Relaxed structures from a DFT study of Zn substituting for Co at the Σ11 (113)[1-10] symmetric tilt grain boundary in fluorite CoSi2

They can include metastable forms and reference structures, such as a clean host or a free molecule. Learned potentials proposed many of the starting structures, and made any amorphous part.

A bicrystal and its third vector (Co59Si120Zn), relaxed in r2SCAN:
180
Lattice="9.3966 6.233 0.0008 -5.638 6.233 -0.0033 0.0066 -0.0067 24.2375" pbc="T T T"
Si -1.753 3.028 0.034
Si 1.753 2.994 0.037
Si 3.636 9.23 0.038
Si 0.131 9.261 0.032
Si -3.77 4.721 1.102
Si 3.749 4.725 1.104
Si 0.016 4.786 1.132
Si 1.895 11.02 1.13
Si -1.886 6.444 1.377
Si 5.632 6.446 1.389
Si 0.013 0.155 1.489
Si 1.892 6.388 1.487
Co 1.874 4.045 2.05
Co -1.87 4.112 2.027
Co 5.649 4.112 2.03
Co 3.753 10.281 2.052
Si 1.884 1.769 2.297
Si 0.001 8.036 2.286
Si 3.766 8.004 2.297
Si 7.519 8.035 2.29
Si -0.01 3.487 3.284
Si 3.772 3.486 3.27
Si 1.874 9.725 3.285
Si 5.651 9.725 3.277
Co -1.871 7.44 3.45
Co -0.002 1.211 3.485
Co 1.88 7.447 3.483
Co 5.647 7.445 3.463
Si 1.876 5.194 4.042
Si 3.762 11.427 4.048
Si -1.88 5.201 4.051
Si 5.644 5.203 4.052
Si -3.749 6.88 4.725
Si -0.002 6.89 4.745
Si 3.769 6.885 4.731
Si 7.516 6.895 4.756
Co -0.005 4.63 5.25
Co 3.759 4.627 5.24
Co -3.753 4.629 5.254
Co 1.884 10.868 5.256
Si -1.875 8.555 5.543
Si 1.875 8.565 5.55
Si -0.008 2.328 5.555
Si 5.645 8.559 5.556
Si 1.877 4.045 6.415
Si -1.878 4.061 6.448
Si 5.64 4.058 6.426
Si 3.765 10.296 6.439
Co 1.879 1.745 6.734
Co 3.758 7.99 6.743
Co -0.003 7.998 6.767
Co 7.519 8 6.785
Si -0.008 5.739 7.23
Si 3.749 5.748 7.211
Si 7.534 5.743 7.24
Si -3.764 5.736 7.251
Si 1.883 7.433 7.946
Si 0.009 1.199 7.967
Si -1.887 7.418 7.953
Si 5.633 7.436 7.966
Co -1.877 5.186 8.516
Co 1.858 5.169 8.477
Co 5.644 5.185 8.487
Co 3.762 11.423 8.527
Si 1.872 2.85 8.686
Si 0.006 9.117 8.735
Si 3.766 9.113 8.687
Si -1.874 2.903 8.751
Si 3.805 4.525 9.491
Si -3.686 4.623 9.703
Si -0.054 4.608 9.675
Si 1.821 10.856 9.657
Co 0.043 2.345 10.037
Co -1.906 8.498 10.014
Co 1.912 8.587 10.019
Co 5.612 8.556 10.03
Si 1.777 6.338 10.39
Si -0.047 0.066 10.514
Si 5.694 6.233 10.497
Si -1.846 6.131 10.626
Co 1.961 4.087 10.792
Co 3.754 10.263 10.812
Si 1.879 1.518 10.966
Si 3.762 7.837 10.989
Si 0.001 7.978 10.992
Si 7.526 7.985 10.987
Co 0.115 5.675 12.043
Co 7.547 5.681 12.046
Zn 3.711 5.448 12.096
Co -3.81 5.6 12.081
Si 3.524 2.989 12.177
Si 0.179 3.282 12.151
Si 1.96 9.542 12.156
Si 5.548 9.493 12.152
Si 0.008 7.769 13.226
Si 7.542 7.794 13.217
Si 1.869 1.419 13.264
Si 3.731 7.734 13.253
Si -1.852 5.998 13.505
Si 3.734 12.318 13.606
Si 5.73 6.088 13.651
Si 1.818 6.164 13.737
Co 0.02 2.201 14.166
Co -1.886 8.312 14.2
Co 5.623 8.377 14.155
Co 1.884 8.465 14.179
Si -3.751 4.448 14.43
Si 0.006 4.46 14.448
Si 1.898 10.712 14.466
Si 3.782 4.334 14.59
Si -1.879 2.747 15.415
Si 1.879 2.724 15.446
Si 0 8.963 15.44
Si 3.774 9 15.433
Co -1.874 5.021 15.595
Co 1.896 5.018 15.641
Co 5.65 5.019 15.639
Co 3.779 11.28 15.622
Si 0.017 1.056 16.186
Si -1.874 7.252 16.225
Si 1.893 7.287 16.192
Si 5.647 7.275 16.196
Si -3.744 5.58 16.899
Si 0.001 5.583 16.885
Si 3.775 5.59 16.929
Si 7.531 5.596 16.892
Co 1.89 1.603 17.419
Co 0.012 7.832 17.401
Co 3.771 7.847 17.397
Co 7.527 7.846 17.386
Si -1.871 3.913 17.696
Si 1.897 3.901 17.717
Si 5.647 3.903 17.721
Si 3.779 10.149 17.702
Si 0.003 2.18 18.583
Si -1.865 8.405 18.601
Si 1.891 8.415 18.582
Si 5.652 8.411 18.589
Co -3.742 4.474 18.918
Co 0.012 4.487 18.883
Co 3.771 4.472 18.929
Co 1.896 10.722 18.88
Si -3.753 6.731 19.402
Si 0.023 6.73 19.4
Si 3.766 6.733 19.395
Si 7.539 6.735 19.389
Si -1.86 5.045 20.11
Si 1.885 5.045 20.111
Si 5.659 5.046 20.113
Si 3.769 11.277 20.107
Co 0.01 1.057 20.658
Co -1.863 7.277 20.66
Co 1.895 7.292 20.655
Co 5.654 7.282 20.65
Si 0.007 3.372 20.829
Si 1.891 9.608 20.827
Si 3.779 3.335 20.898
Si 5.658 9.572 20.892
Si 1.962 1.612 21.83
Si 3.844 7.848 21.828
Si -0.064 7.868 21.847
Si 7.451 7.869 21.847
Co -1.839 3.948 22.166
Co 1.864 3.895 22.154
Co 5.68 3.948 22.166
Co 3.743 10.129 22.153
Si 1.918 6.175 22.639
Si 3.795 12.407 22.639
Si -1.875 6.316 22.761
Si 5.642 6.317 22.754
Co 0.011 2.214 22.924
Co 1.893 8.449 22.922
Si -3.751 4.516 23.107
Si 3.768 4.518 23.108
Si 0.014 4.681 23.106
Si 1.893 10.916 23.104
Co -3.819 6.813 24.159
Co 3.703 6.815 24.162
Co 0.077 6.876 24.207
Co 7.591 6.876 24.212

A bicrystal and its third vector (Co29Si60Zn), relaxed in r2SCAN:
90
Lattice="7.5173 0 0.0049 1.8793 6.233 -0.0023 0.0158 -0.0138 24.3251" pbc="T T T"
Si 1.755 2.982 0.039
Si 5.766 3.014 0.037
Si 3.746 4.71 1.105
Si 7.531 4.773 1.134
Si 3.751 0.199 1.388
Si 7.528 0.141 1.492
Co 5.645 4.098 2.03
Co 1.872 4.033 2.051
Si 1.884 1.758 2.301
Si 5.639 1.789 2.294
Si 3.769 3.476 3.275
Si 7.508 3.475 3.286
Co 3.766 1.197 3.463
Co 7.517 1.198 3.49
Si 1.879 5.18 4.045
Si 5.639 5.189 4.052
Si 1.888 0.641 4.737
Si 5.636 0.647 4.759
Co 3.76 4.616 5.249
Co 7.516 4.617 5.252
Si 3.764 2.312 5.557
Si 7.511 2.316 5.558
Si 1.878 4.043 6.425
Si 5.641 4.045 6.435
Co 1.879 1.744 6.754
Co 5.638 1.756 6.791
Si 3.753 5.736 7.221
Si 7.52 5.73 7.223
Si 3.753 1.187 7.971
Si 7.524 1.197 7.969
Co 1.861 5.172 8.501
Co 5.65 5.173 8.502
Si 1.874 2.858 8.701
Si 5.652 2.88 8.754
Si 3.804 4.536 9.506
Si 7.476 4.6 9.665
Co 3.737 2.291 10.045
Co 7.558 2.354 10.066
Si 7.395 0.1 10.423
Si 5.722 6.209 10.518
Co 1.96 4.083 10.836
Si 1.879 1.577 11.007
Si 5.644 1.763 11.036
Zn 3.74 5.459 12.133
Co 7.601 5.696 12.092
Si 3.571 3.023 12.225
Si 7.655 3.328 12.201
Si 1.855 1.456 13.313
Si 5.663 1.563 13.272
Si 5.761 6.04 13.715
Si 9.325 6.151 13.796
Co 7.536 2.224 14.231
Co 3.748 2.079 14.255
Si 7.555 4.447 14.564
Si 3.804 4.333 14.654
Si 1.893 2.726 15.521
Si 5.653 2.711 15.516
Co 1.925 5.02 15.71
Co 5.672 4.992 15.717
Si 3.782 1.005 16.299
Si 7.554 1.045 16.267
Si 3.794 5.568 17.015
Si 7.549 5.566 16.987
Co 1.907 1.593 17.486
Co 5.668 1.581 17.473
Si 1.92 3.888 17.798
Si 5.666 3.879 17.805
Si 3.792 2.151 18.683
Si 7.542 2.155 18.673
Co 3.793 4.449 19.014
Co 7.553 4.462 18.973
Si 1.904 0.478 19.482
Si 5.678 0.477 19.481
Si 1.907 5.02 20.201
Si 5.679 5.021 20.202
Co 3.792 1.021 20.743
Co 7.548 1.032 20.747
Si 7.546 3.347 20.919
Si 3.796 3.31 20.983
Si 1.982 1.586 21.919
Si 5.59 1.608 21.936
Co 1.882 3.869 22.243
Co 5.697 3.92 22.253
Si 1.935 6.147 22.729
Si 3.78 0.056 22.846
Co 7.547 2.188 23.012
Si 3.786 4.489 23.197
Si 7.549 4.653 23.198
Co 1.839 0.554 24.252
Co 5.731 0.616 24.3
